Relaxed structures from a DFT study of S on As's site at the Ga core of the 90° Shockley partial in GaAs (F-43m)

They can include metastable forms and reference structures, such as a clean host or a free molecule. Learned potentials proposed many of the starting structures, and made any amorphous part.

The defect in the dipole's cell (As287Ga288S, net moment 1 μB), relaxed in r2SCAN:
576
Lattice="19.6274 -19.6999 0.0151 21.968 19.6999 -0.0305 0 0 16.0337" pbc="T T T"
As 20.444 -16.829 0.013
Ga 22.733 -15.998 0.014
As 15.678 -13.537 0.02
As 22.622 -13.545 0.007
Ga 17.996 -12.713 0.019
As 10.982 -10.256 0.027
As 17.967 -10.252 0.012
Ga 20.284 -9.435 0.008
As 20.321 -6.977 0.005
Ga 22.638 -6.155 0
Ga 29.484 -6.226 0.01
Ga 8.595 -6.116 0.02
Ga 15.703 -6.141 0.002
As 29.518 -3.787 -0.006
As 36.206 -3.762 0.009
As 8.504 -3.654 0.019
As 22.76 -3.695 -0.005
Ga 3.81 -2.871 0.021
Ga 18.191 -2.868 -0.002
As 18.533 -0.424 -0.002
Ga 1.111 0.41 0.029
As 35.441 2.816 0.016
As 21.141 2.87 -0.008
Ga 23.475 3.705 -0.012
Ga 37.747 3.701 0.003
Ga 16.638 3.754 -0.006
As 30.604 6.1 0.027
As 16.71 6.188 0.001
As 23.584 6.161 -0.005
Ga 19.005 6.996 -0.006
Ga 25.916 6.972 -0.001
Ga 32.943 6.95 0.009
As 19.022 9.442 0
As 25.949 9.435 -0.001
Ga 14.432 10.22 0.021
Ga 21.321 10.266 -0.007
Ga 28.275 10.257 0.011
As 21.279 12.72 -0.007
As 28.248 12.724 -0.002
Ga 16.676 13.497 -0.002
Ga 23.582 13.541 -0.009
As 23.474 15.996 -0.015
Ga 18.834 16.808 -0.008
As 3.454 -0.418 0.084
Ga 7.909 0.384 0.057
Ga 30.597 3.611 0.074
As 14.398 12.655 0.06
Ga 31.803 -3.009 0.161
Ga 13.89 0.616 0.266
As 32.286 -0.657 0.563
Ga 11.646 0.607 1.296
Ga 12.177 -6.051 1.945
As 12.24 -3.566 1.851
As 28.75 -0.48 1.944
As 34.679 -0.521 1.912
Ga 24.326 0.422 1.926
As 10.971 2.928 1.899
Ga 8.706 7.021 1.949
As 16.987 -16.822 2.024
Ga 19.289 -15.99 2.022
As 19.172 -13.537 2.017
As 26.051 -13.507 1.988
Ga 14.47 -12.75 2.026
Ga 21.473 -12.718 2.013
As 14.466 -10.265 2.015
As 21.438 -10.264 2.007
As 28.309 -10.252 1.985
Ga 30.62 -9.497 1.998
Ga 9.817 -9.391 2.033
Ga 16.799 -9.434 2.019
Ga 23.74 -9.443 2.002
As 30.61 -7.074 1.999
As 16.839 -6.965 2.021
As 23.765 -6.991 2
As 9.828 -6.896 2.019
Ga 19.175 -6.153 2.012
Ga 26.067 -6.178 1.995
As 5.026 -3.672 2.033
As 19.304 -3.692 2.015
As 26.155 -3.724 1.991
Ga 21.642 -2.86 1.998
Ga 28.459 -2.936 1.996
Ga 35.105 -2.919 2.024
Ga 14.683 -2.809 1.978
As 21.968 -0.412 1.981
Ga 17.499 0.413 2.027
Ga 39.282 0.42 1.991
As 4.241 2.867 2.005
As 17.712 2.871 1.999
As 24.637 2.87 1.982
Ga 34.173 3.553 2.028
Ga 20.018 3.701 1.998
Ga 27.014 3.662 1.99
Ga 6.487 3.756 1.961
Ga 13.213 3.824 1.969
As 27.091 6.134 1.997
As 34.104 6.063 2.006
As 13.274 6.241 1.999
As 20.128 6.156 1.999
Ga 29.441 6.938 2.038
Ga 15.579 6.993 2.006
Ga 22.438 6.987 1.999
As 15.582 9.427 2.019
As 22.472 9.445 2
As 29.464 9.429 2.015
Ga 17.871 10.252 2.004
Ga 24.788 10.27 2.001
As 17.828 12.698 2.005
As 24.761 12.731 1.999
Ga 20.115 13.529 1.998
Ga 27.079 13.566 2.005
As 20.004 15.979 1.99
Ga 22.283 16.814 1.987
As 21.972 19.272 1.993
Ga 32.889 -6.259 2.1
Ga 7.345 -2.797 2.069
As 15.209 -0.398 2.057
Ga 4.654 0.419 2.071
As 31.718 2.749 2.116
As 32.858 -3.832 2.184
As 7.036 -0.34 2.204
Ga 31.023 0.362 2.358
As 11.754 -0.363 3.626
Ga 11.188 -2.753 3.912
Ga 27.633 0.399 3.903
Ga 35.828 0.402 3.891
Ga 9.858 3.807 3.926
As 9.852 6.236 3.939
As 20.443 -16.827 4.029
Ga 22.729 -15.995 4.028
As 15.687 -13.539 4.024
As 22.62 -13.546 4.017
Ga 18.004 -12.716 4.021
Ga 24.908 -12.721 4.007
As 10.981 -10.261 4.031
As 17.974 -10.258 4.017
As 24.868 -10.278 4.006
Ga 27.161 -9.473 3.993
Ga 13.303 -9.389 4.009
Ga 20.291 -9.441 4.012
As 20.326 -6.985 4.01
As 27.159 -7.042 3.998
As 13.322 -6.898 3.985
Ga 29.468 -6.326 3.999
Ga 22.64 -6.16 4.004
Ga 15.678 -6.109 4.021
Ga 8.672 -6.005 4.031
As 29.465 -3.915 3.983
As 36.238 -3.75 4.023
As 22.756 -3.705 3.999
As 15.775 -3.642 4.029
As 8.699 -3.495 4.036
Ga 3.784 -2.881 4.026
Ga 25.069 -2.879 3.993
Ga 18.158 -2.848 4.015
As 3.452 -0.424 4.024
As 25.334 -0.426 3.973
As 38.185 -0.426 3.99
Ga 1.133 0.417 4.008
Ga 14.052 0.397 4.043
Ga 20.866 0.421 4.017
As 28.151 2.822 4.017
As 35.446 2.848 4.02
As 14.285 2.87 3.955
As 21.149 2.873 4
As 7.577 2.996 3.994
Ga 16.581 3.688 3.998
Ga 23.485 3.702 3.99
Ga 37.765 3.702 3.996
As 16.683 6.142 4.007
As 23.596 6.164 3.997
Ga 32.943 6.941 4.012
Ga 12.142 7.026 3.999
Ga 18.983 6.967 4.002
Ga 25.928 6.985 3.997
As 12.134 9.45 4.004
As 19.011 9.419 4.003
As 25.97 9.456 4
Ga 14.442 10.213 4.028
Ga 21.309 10.253 4.004
Ga 28.301 10.298 4.01
As 21.271 12.707 4.002
As 28.306 12.784 4.003
Ga 16.689 13.505 4.016
Ga 23.572 13.531 4.001
As 23.457 15.986 3.995
Ga 18.863 16.82 3.998
As 18.516 -0.405 4.072
Ga 30.583 3.592 4.111
As 30.601 6.086 4.066
As 14.422 12.641 4.06
Ga 31.682 -3.037 4.195
Ga 8.074 0.606 4.291
As 31.176 -0.634 4.706
Ga 10.312 0.597 5.323
As 28.873 -0.619 5.743
As 34.829 -0.463 5.927
As 10.944 2.921 5.903
As 16.98 -16.823 6.039
Ga 19.287 -15.994 6.039
As 19.168 -13.539 6.03
As 26.05 -13.503 6.024
Ga 14.51 -12.702 6.024
Ga 21.471 -12.721 6.023
As 21.434 -10.267 6.02
As 28.313 -10.254 5.996
As 14.485 -10.233 6.01
Ga 30.615 -9.473 6.022
Ga 9.816 -9.393 6.034
Ga 16.815 -9.423 6.017
Ga 23.736 -9.447 6.01
As 16.852 -6.963 6.01
As 23.759 -6.998 6.011
As 30.608 -7.047 6.027
As 9.825 -6.899 6.035
Ga 19.185 -6.152 6.012
Ga 26.062 -6.198 6.004
Ga 12.173 -6.054 6.009
As 26.133 -3.754 6.001
As 5 -3.701 6.022
As 19.312 -3.697 6.006
As 12.227 -3.566 6.004
Ga 28.435 -3.019 5.967
Ga 21.647 -2.866 6.004
Ga 35.091 -2.926 6.013
Ga 7.306 -2.815 6.02
As 21.974 -0.419 6.013
Ga 24.291 0.437 5.991
Ga 39.318 0.424 5.98
As 4.237 2.874 6.022
As 17.687 2.867 6.011
As 24.619 2.882 6.002
Ga 13.234 3.719 5.967
Ga 20.009 3.69 6.002
Ga 26.98 3.696 5.991
Ga 34.252 3.688 6.038
Ga 6.493 3.76 6.026
As 20.121 6.149 6.006
As 13.261 6.166 5.985
As 27.079 6.158 6.009
As 34.158 6.153 6.017
Ga 8.712 7.011 5.955
Ga 15.559 6.968 6.011
Ga 22.435 6.976 6.001
Ga 29.426 6.966 6.04
As 15.576 9.408 6.028
As 22.469 9.434 6.006
As 29.458 9.447 6.021
Ga 17.871 10.231 6.009
Ga 24.784 10.255 6.005
As 17.839 12.675 6.007
As 24.751 12.714 6.003
Ga 20.12 13.529 6.009
Ga 27.066 13.544 6.001
As 20.016 15.982 6.004
Ga 22.296 16.822 6.005
As 22.027 19.285 6.003
Ga 32.905 -6.274 6.077
As 32.874 -3.844 6.14
Ga 14.638 -2.781 6.056
As 6.752 -0.402 6.096
Ga 4.473 0.411 6.064
Ga 17.32 0.422 6.069
As 31.922 2.817 6.132
As 14.925 -0.33 6.195
Ga 32.584 0.43 6.401
As 10.203 -0.394 7.632
Ga 10.816 -2.783 7.913
As 25.495 -0.421 7.926
Ga 27.891 0.414 7.867
Ga 35.934 0.382 7.907
Ga 9.878 3.784 7.913
Ga 22.744 -15.991 8.042
As 15.681 -13.532 8.035
As 22.628 -13.538 8.031
Ga 18 -12.709 8.033
Ga 24.907 -12.687 8.015
As 10.981 -10.251 8.042
As 17.969 -10.249 8.027
As 24.884 -10.243 8.019
Ga 13.313 -9.416 8.018
Ga 20.286 -9.432 8.022
Ga 27.184 -9.432 7.997
As 20.323 -6.975 8.021
As 27.203 -6.987 8.009
As 13.353 -6.941 7.993
Ga 22.64 -6.153 8.014
Ga 29.509 -6.197 8.024
Ga 8.593 -6.114 8.041
Ga 15.701 -6.14 8.018
As 36.228 -3.788 8.007
As 8.501 -3.652 8.045
As 15.829 -3.683 8.011
As 22.762 -3.694 8.01
As 29.566 -3.743 8.012
Ga 3.815 -2.87 8.043
Ga 18.188 -2.867 8.015
Ga 25.082 -2.862 7.998
As 18.526 -0.423 8.015
As 38.238 -0.435 7.989
Ga 20.848 0.423 7.998
As 35.452 2.824 8.03
As 7.645 2.871 8.014
As 21.139 2.872 8.009
As 28.188 2.854 7.97
As 14.345 3.003 8.013
Ga 23.473 3.707 8.004
Ga 37.761 3.709 8.017
Ga 16.633 3.755 8.017
As 30.605 6.102 8.039
As 9.847 6.212 7.953
As 16.709 6.189 8.018
As 23.583 6.162 8.011
Ga 12.147 6.988 7.985
Ga 19.005 6.995 8.013
Ga 25.915 6.974 8.015
Ga 32.941 6.957 8.019
As 12.137 9.415 7.996
As 19.022 9.441 8.018
As 25.948 9.436 8.015
Ga 14.434 10.213 8.033
Ga 21.322 10.264 8.013
Ga 28.274 10.258 8.026
As 21.283 12.717 8.014
As 28.247 12.725 8.014
Ga 16.69 13.473 8.007
Ga 23.586 13.54 8.011
As 23.48 15.995 8.01
Ga 18.851 16.8 8.007
As 20.455 -16.825 8.051
As 3.468 -0.417 8.113
Ga 1.133 0.416 8.071
Ga 7.918 0.386 8.072
Ga 30.598 3.613 8.081
As 14.405 12.648 8.071
Ga 31.88 -3.014 8.202
Ga 13.891 0.619 8.286
As 32.439 -0.625 8.697
Ga 11.647 0.59 9.318
As 34.712 -0.611 9.781
As 12.241 -3.567 9.87
As 28.774 -0.473 9.933
Ga 24.325 0.425 9.94
As 10.946 2.915 9.905
Ga 8.712 7.027 9.945
As 16.985 -16.819 10.044
Ga 19.286 -15.985 10.043
As 19.168 -13.533 10.035
As 26.059 -13.501 10.021
Ga 14.47 -12.747 10.039
Ga 21.469 -12.71 10.027
As 14.465 -10.263 10.03
As 21.437 -10.258 10.024
As 28.308 -10.25 10
Ga 30.62 -9.504 10.01
Ga 9.818 -9.391 10.05
Ga 16.799 -9.434 10.033
Ga 23.738 -9.432 10.019
As 30.606 -7.081 10.015
As 16.839 -6.965 10.036
As 23.768 -6.982 10.017
As 9.829 -6.897 10.037
Ga 19.175 -6.152 10.026
Ga 26.073 -6.172 10.009
Ga 12.179 -6.052 9.964
As 19.303 -3.692 10.029
As 26.164 -3.717 10.002
Ga 35.106 -3.029 10.027
Ga 21.64 -2.859 10.011
Ga 28.469 -2.931 10.01
Ga 14.685 -2.811 9.996
As 21.968 -0.411 9.995
Ga 17.498 0.414 10.047
Ga 39.268 0.425 10.014
As 17.714 2.871 10.018
As 24.637 2.872 9.997
Ga 34.157 3.567 10.029
Ga 20.02 3.702 10.017
Ga 27.014 3.664 10.005
Ga 6.496 3.769 9.969
Ga 13.201 3.819 9.997
As 27.091 6.136 10.012
As 34.101 6.072 10.016
As 13.268 6.235 10.013
As 20.128 6.157 10.017
Ga 29.439 6.942 10.05
Ga 15.576 6.987 10.023
Ga 22.439 6.988 10.017
As 15.579 9.42 10.035
As 22.474 9.446 10.019
As 29.464 9.431 10.029
Ga 17.87 10.246 10.024
Ga 24.79 10.271 10.019
As 17.827 12.692 10.026
As 24.766 12.733 10.019
Ga 20.114 13.524 10.018
Ga 27.085 13.57 10.023
As 20.002 15.976 10.013
Ga 22.282 16.812 10.009
As 21.959 19.27 10.017
Ga 32.893 -6.302 10.118
As 5.034 -3.664 10.054
Ga 7.354 -2.785 10.102
As 15.207 -0.4 10.078
Ga 4.647 0.415 10.102
As 31.707 2.768 10.136
As 4.261 2.867 10.052
As 32.855 -3.876 10.228
As 7.035 -0.309 10.229
Ga 31.028 0.384 10.411
As 11.751 -0.366 11.653
Ga 11.194 -2.759 11.934
Ga 27.649 0.395 11.908
Ga 35.681 0.403 11.948
Ga 9.888 3.812 11.93
As 20.437 -16.829 12.047
Ga 22.716 -15.984 12.046
As 15.674 -13.546 12.04
As 22.611 -13.539 12.035
Ga 17.994 -12.719 12.037
Ga 24.896 -12.713 12.024
As 10.982 -10.263 12.047
As 17.968 -10.26 12.033
As 24.864 -10.273 12.023
Ga 27.159 -9.475 12.01
Ga 13.304 -9.391 12.026
Ga 20.285 -9.44 12.028
As 20.324 -6.984 12.025
As 27.155 -7.045 12.014
As 13.324 -6.9 12.002
Ga 29.466 -6.333 12.018
Ga 22.637 -6.156 12.019
Ga 15.68 -6.111 12.038
Ga 8.675 -6.013 12.049
As 29.455 -3.921 11.999
As 22.755 -3.701 12.012
As 15.779 -3.644 12.046
Ga 3.781 -2.887 12.044
Ga 25.069 -2.877 12.002
Ga 18.161 -2.849 12.031
As 3.433 -0.432 12.042
As 25.344 -0.424 11.98
As 38.071 -0.432 11.957
Ga 1.113 0.413 12.03
Ga 20.871 0.421 12.034
As 28.151 2.823 12.031
As 14.284 2.868 11.974
As 21.154 2.872 12.016
As 35.415 2.852 12.023
S 7.588 3.044 12.018
Ga 16.583 3.688 12.016
Ga 23.489 3.701 12.007
Ga 37.751 3.694 12.008
As 16.682 6.141 12.025
As 9.824 6.233 11.952
As 23.598 6.163 12.014
Ga 32.942 6.941 12.03
Ga 12.136 7.007 12.014
Ga 18.983 6.967 12.021
Ga 25.931 6.983 12.015
As 12.122 9.433 12.019
As 19.009 9.419 12.025
As 25.972 9.455 12.018
Ga 14.436 10.191 12.047
Ga 21.309 10.252 12.023
Ga 28.303 10.296 12.027
As 21.269 12.706 12.023
As 28.308 12.783 12.02
Ga 16.681 13.49 12.038
Ga 23.571 13.528 12.019
As 23.453 15.982 12.015
Ga 18.841 16.815 12.011
As 36.221 -3.76 12.062
As 8.707 -3.499 12.057
As 18.521 -0.406 12.089
Ga 14.054 0.394 12.066
Ga 30.573 3.612 12.132
As 30.596 6.099 12.08
As 14.416 12.618 12.085
Ga 31.67 -3.047 12.226
Ga 8.112 0.607 12.304
As 31.144 -0.642 12.7
Ga 10.349 0.631 13.357
As 28.856 -0.634 13.761
As 10.927 2.948 13.929
As 16.958 -16.828 14.049
Ga 19.266 -16 14.049
As 19.156 -13.544 14.045
As 26.056 -13.511 14.023
Ga 14.505 -12.706 14.045
Ga 21.459 -12.721 14.043
As 21.426 -10.268 14.036
As 28.307 -10.258 14.013
As 14.483 -10.237 14.028
Ga 30.611 -9.482 14.04
Ga 16.813 -9.425 14.036
Ga 23.727 -9.446 14.027
As 30.598 -7.058 14.045
As 16.853 -6.965 14.028
As 23.75 -6.998 14.025
Ga 19.185 -6.153 14.029
Ga 26.054 -6.205 14.02
Ga 12.176 -6.059 14.027
As 26.116 -3.76 14.014
As 5.004 -3.697 14.038
As 19.315 -3.698 14.023
As 12.234 -3.57 14.022
Ga 28.417 -3.036 13.985
Ga 21.651 -2.866 14.02
Ga 35.056 -2.92 14.05
Ga 7.31 -2.81 14.029
As 34.748 -0.462 13.997
As 21.983 -0.419 14.028
Ga 24.303 0.434 14.006
Ga 39.231 0.413 13.981
As 4.243 2.863 14.013
As 17.694 2.866 14.025
As 24.622 2.879 14.019
Ga 13.239 3.73 13.98
Ga 20.015 3.689 14.018
Ga 26.982 3.692 14.012
As 20.124 6.148 14.023
As 34.154 6.148 14.034
As 13.258 6.172 14.006
As 27.08 6.155 14.027
Ga 8.715 7.011 13.986
Ga 15.561 6.968 14.03
Ga 22.438 6.976 14.019
As 22.471 9.434 14.023
As 29.458 9.447 14.04
Ga 17.867 10.235 14.029
Ga 24.787 10.255 14.022
As 17.83 12.681 14.035
As 24.754 12.716 14.02
Ga 20.111 13.533 14.024
Ga 27.07 13.545 14.019
As 19.999 15.989 14.02
Ga 22.282 16.823 14.017
As 21.966 19.282 14
Ga 9.819 -9.399 14.052
As 9.829 -6.904 14.051
Ga 32.894 -6.285 14.096
Ga 14.645 -2.784 14.073
As 6.751 -0.384 14.099
Ga 4.462 0.397 14.072
Ga 17.327 0.42 14.086
As 31.9 2.83 14.142
Ga 34.233 3.681 14.065
Ga 6.488 3.758 14.058
Ga 29.426 6.967 14.063
As 15.573 9.407 14.051
As 32.85 -3.861 14.165
As 14.932 -0.333 14.213
Ga 32.467 0.432 14.426
As 10.196 -0.388 15.642
Ga 10.819 -2.782 15.923
As 25.499 -0.425 15.946
Ga 27.897 0.407 15.897
Ga 24.903 -12.699 16.033
As 24.876 -10.256 16.025
Ga 13.314 -9.419 16.037
Ga 27.173 -9.448 16.019
As 27.183 -7.008 16.026
As 13.355 -6.945 16.011
As 15.832 -3.685 16.029
Ga 25.08 -2.866 16.018
As 38.198 -0.433 16.014
Ga 20.854 0.421 16.013
Ga 35.87 0.355 16.018
As 28.189 2.849 15.991
As 7.646 2.869 16.008
As 14.351 3 16.02
Ga 9.876 3.792 15.963
As 9.846 6.217 15.982
Ga 12.147 6.991 16.01
As 12.136 9.418 16.016
